Relaxed structures: P63/mmc MoS2(0001) on Pm-3m TlCl(100)

10 cells of MoS2(0001) on 6 of TlCl(100), with [1-100] along [011]; the film is strained by +1.5% and −2.4% in the plane and +0.9% along its normal. The learned potential PET-MAD placed the film on the substrate, for up to three pairs of terminations. DFT then relaxed up to 6 Å on each side of the interface, with the rest of the substrate held and the rest of the film rigid, and the same atoms of each slab alone.

The interface (30 Cl, 40 Mo, 80 S and 30 Tl atoms), relaxed in r2SCAN+rVV10:
180
Lattice="3.7962 3.7962 0 -11.3886 11.3886 0 0 0 57.6" pbc="T T F"
Tl -3.793 3.794 7.173
Tl -7.589 7.591 7.173
Tl -11.385 11.387 7.173
Cl -1.891 1.905 8.667
Cl 1.896 1.894 8.666
Cl -5.687 5.702 8.667
Cl -1.9 5.69 8.666
Cl -9.483 9.498 8.667
Cl -5.696 9.487 8.666
Tl 0 3.799 10.353
Tl -3.796 7.595 10.353
Tl -7.592 11.391 10.353
Tl 3.794 3.797 10.889
Tl -0.002 7.593 10.889
Tl -3.798 11.389 10.889
Cl -1.898 1.898 12.564
Cl 1.898 1.898 12.564
Cl -5.694 5.694 12.564
Cl -1.898 5.694 12.564
Cl -9.49 9.491 12.564
Cl -5.694 9.491 12.564
Tl 0 0 14.462
Tl -3.796 3.796 14.462
Tl 0 3.796 14.462
Tl -7.592 7.592 14.462
Tl -3.796 7.592 14.462
Tl -7.592 11.389 14.462
Cl -1.898 1.898 16.36
Cl 1.898 1.898 16.36
Cl -5.694 5.694 16.36
Cl -1.898 5.694 16.36
Cl -9.49 9.491 16.36
Cl -5.694 9.491 16.36
Tl 0 0 18.258
Tl -3.796 3.796 18.258
Tl 0 3.796 18.258
Tl -7.592 7.592 18.258
Tl -3.796 7.592 18.258
Tl -7.592 11.389 18.258
Cl -1.886 1.906 20.174
Cl -5.692 5.692 20.174
Cl -1.891 5.697 20.175
Cl -5.694 9.485 20.175
Cl -9.485 13.287 20.174
Cl -5.696 13.281 20.174
Tl 0.005 3.793 21.865
Tl -3.788 7.589 21.863
Tl -7.586 11.388 21.863
Tl -3.781 3.799 22.424
Tl -11.379 11.39 22.42
Tl -3.796 11.379 22.421
Cl -1.839 1.945 24.081
Cl -1.875 5.703 24.085
Cl -5.701 9.476 24.078
Cl -1.899 9.479 24.08
Cl -9.476 13.29 24.078
Cl -5.717 13.256 24.078
Tl 0.088 3.866 25.5
Tl -3.804 7.576 25.492
Tl -7.631 11.34 25.49
S -0.844 2.765 28.607
S 2.201 3.531 28.594
S -3.115 5.051 28.597
S -0.079 5.812 28.597
S -5.398 7.326 28.606
S -2.348 8.09 28.607
S -7.671 9.601 28.603
S -4.632 10.365 28.593
S -9.947 11.883 28.597
S -6.906 12.65 28.608
Mo -0.322 1.006 30.162
Mo -2.603 3.288 30.163
Mo 0.436 4.046 30.155
Mo -4.874 5.566 30.165
Mo -1.841 6.323 30.16
Mo -7.157 7.841 30.166
Mo -4.119 8.602 30.158
Mo -9.43 10.124 30.164
Mo -6.395 10.879 30.158
Mo -8.675 13.158 30.159
S -0.837 2.772 31.72
S 2.197 3.531 31.719
S -3.113 5.05 31.723
S -0.078 5.807 31.72
S -5.391 7.33 31.723
S -2.355 8.087 31.721
S -7.668 9.607 31.723
S -4.635 10.363 31.721
S -9.947 11.886 31.722
S -6.911 12.643 31.72
S -0.302 1.029 34.831
S -2.58 3.307 34.831
S 0.457 4.066 34.831
S -4.858 5.585 34.831
S -1.821 6.344 34.831
S -7.135 7.862 34.831
S -4.098 8.622 34.831
S -9.413 10.14 34.831
S -6.376 10.899 34.831
S -8.654 13.177 34.831
Mo -0.817 2.792 36.391
Mo 2.22 3.551 36.391
Mo -3.094 5.07 36.391
Mo -0.058 5.829 36.391
Mo -5.372 7.347 36.391
Mo -2.335 8.107 36.391
Mo -7.65 9.625 36.391
Mo -4.613 10.384 36.391
Mo -9.928 11.903 36.391
Mo -6.891 12.662 36.391
S -0.303 1.029 37.952
S -2.581 3.306 37.952
S 0.456 4.066 37.952
S -4.859 5.584 37.952
S -1.822 6.343 37.952
S -7.136 7.862 37.952
S -4.099 8.621 37.952
S -9.414 10.14 37.952
S -6.377 10.899 37.952
S -8.655 13.176 37.952
S -0.813 2.796 41.087
S 2.224 3.555 41.087
S -3.091 5.073 41.087
S -0.054 5.832 41.087
S -5.369 7.351 41.087
S -2.332 8.11 41.087
S -7.647 9.629 41.087
S -4.61 10.388 41.087
S -9.924 11.906 41.087
S -6.887 12.666 41.087
Mo -0.299 1.032 42.647
Mo -2.576 3.31 42.647
Mo 0.461 4.069 42.647
Mo -4.854 5.588 42.647
Mo -1.817 6.347 42.647
Mo -7.132 7.866 42.647
Mo -4.095 8.625 42.647
Mo -9.409 10.143 42.647
Mo -6.372 10.903 42.647
Mo -8.65 13.18 42.647
S -0.812 2.796 44.206
S 2.225 3.555 44.206
S -3.09 5.074 44.206
S -0.053 5.833 44.206
S -5.368 7.351 44.206
S -2.331 8.11 44.206
S -7.645 9.629 44.206
S -4.609 10.388 44.206
S -9.923 11.907 44.206
S -6.886 12.666 44.206
S -0.3 1.034 47.252
S -2.578 3.312 47.252
S 0.459 4.071 47.252
S -4.855 5.589 47.252
S -1.818 6.349 47.252
S -7.133 7.867 47.252
S -4.096 8.626 47.252
S -9.411 10.145 47.252
S -6.374 10.904 47.252
S -8.651 13.182 47.252
Mo -0.814 2.795 48.811
Mo 2.223 3.554 48.811
Mo -3.092 5.072 48.811
Mo -0.055 5.832 48.811
Mo -5.37 7.35 48.811
Mo -2.333 8.11 48.811
Mo -7.648 9.628 48.811
Mo -4.611 10.387 48.811
Mo -9.925 11.906 48.811
Mo -6.888 12.665 48.811
S -0.3 1.032 50.371
S -2.578 3.309 50.371
S 0.459 4.069 50.371
S -4.856 5.587 50.371
S -1.819 6.346 50.371
S -7.133 7.865 50.371
S -4.096 8.624 50.371
S -9.411 10.143 50.371
S -6.374 10.902 50.371
S -8.652 13.18 50.371

The strained slab of P63/mmc MoS2(0001) alone (40 Mo and 80 S atoms), relaxed in r2SCAN+rVV10:
120
Lattice="3.7962 3.7962 0 -11.3886 11.3886 0 0 0 35.84" pbc="T T F"
S -0.823 2.781 7.068
S 2.214 3.54 7.068
S -3.101 5.059 7.068
S -0.063 5.818 7.068
S -5.379 7.337 7.068
S -2.342 8.097 7.068
S -7.655 9.614 7.068
S -4.619 10.375 7.068
S -9.934 11.892 7.068
S -6.897 12.651 7.068
Mo -0.31 1.016 8.627
Mo -2.588 3.294 8.627
Mo 0.449 4.053 8.627
Mo -4.866 5.573 8.627
Mo -1.829 6.331 8.627
Mo -7.144 7.85 8.627
Mo -4.107 8.61 8.627
Mo -9.421 10.127 8.626
Mo -6.385 10.887 8.627
Mo -8.662 13.164 8.627
S -0.825 2.781 10.185
S 2.212 3.54 10.185
S -3.102 5.059 10.185
S -0.065 5.818 10.185
S -5.38 7.337 10.185
S -2.344 8.096 10.184
S -7.658 9.614 10.185
S -4.622 10.373 10.186
S -9.936 11.892 10.185
S -6.899 12.651 10.185
S -0.308 1.019 13.232
S -2.586 3.296 13.232
S 0.451 4.056 13.232
S -4.863 5.574 13.232
S -1.826 6.333 13.232
S -7.141 7.852 13.232
S -4.104 8.611 13.232
S -9.419 10.13 13.232
S -6.382 10.889 13.232
S -8.659 13.166 13.232
Mo -0.822 2.781 14.792
Mo 2.215 3.541 14.792
Mo -3.1 5.059 14.792
Mo -0.063 5.818 14.792
Mo -5.378 7.337 14.792
Mo -2.341 8.096 14.792
Mo -7.656 9.614 14.792
Mo -4.619 10.374 14.792
Mo -9.933 11.892 14.792
Mo -6.896 12.652 14.792
S -0.309 1.018 16.353
S -2.587 3.296 16.353
S 0.45 4.055 16.353
S -4.864 5.573 16.353
S -1.827 6.333 16.353
S -7.142 7.851 16.353
S -4.105 8.61 16.353
S -9.42 10.129 16.353
S -6.383 10.888 16.353
S -8.66 13.166 16.353
S -0.819 2.785 19.489
S 2.218 3.544 19.489
S -3.097 5.062 19.489
S -0.06 5.822 19.489
S -5.374 7.34 19.489
S -2.338 8.1 19.489
S -7.652 9.618 19.489
S -4.615 10.377 19.489
S -9.93 11.896 19.489
S -6.893 12.655 19.489
Mo -0.304 1.022 21.048
Mo -2.582 3.3 21.048
Mo 0.455 4.059 21.048
Mo -4.86 5.577 21.048
Mo -1.823 6.336 21.048
Mo -7.137 7.855 21.048
Mo -4.1 8.614 21.048
Mo -9.415 10.133 21.048
Mo -6.378 10.892 21.048
Mo -8.656 13.17 21.048
S -0.818 2.785 22.607
S 2.219 3.544 22.607
S -3.096 5.063 22.607
S -0.059 5.822 22.607
S -5.373 7.34 22.607
S -2.336 8.1 22.607
S -7.651 9.618 22.607
S -4.614 10.377 22.607
S -9.929 11.896 22.607
S -6.892 12.655 22.607
S -0.305 1.023 25.653
S -2.583 3.301 25.653
S 0.454 4.06 25.653
S -4.861 5.579 25.653
S -1.824 6.338 25.653
S -7.138 7.856 25.653
S -4.102 8.616 25.653
S -9.416 10.134 25.653
S -6.379 10.893 25.653
S -8.657 13.171 25.653
Mo -0.82 2.784 27.213
Mo 2.217 3.543 27.213
Mo -3.098 5.062 27.213
Mo -0.061 5.821 27.213
Mo -5.375 7.339 27.213
Mo -2.338 8.099 27.213
Mo -7.653 9.617 27.213
Mo -4.616 10.376 27.213
Mo -9.931 11.895 27.213
Mo -6.894 12.654 27.213
S -0.306 1.021 28.772
S -2.583 3.299 28.772
S 0.454 4.058 28.772
S -4.861 5.576 28.772
S -1.824 6.336 28.772
S -7.139 7.854 28.772
S -4.102 8.613 28.772
S -9.417 10.132 28.772
S -6.38 10.891 28.772
S -8.657 13.169 28.772
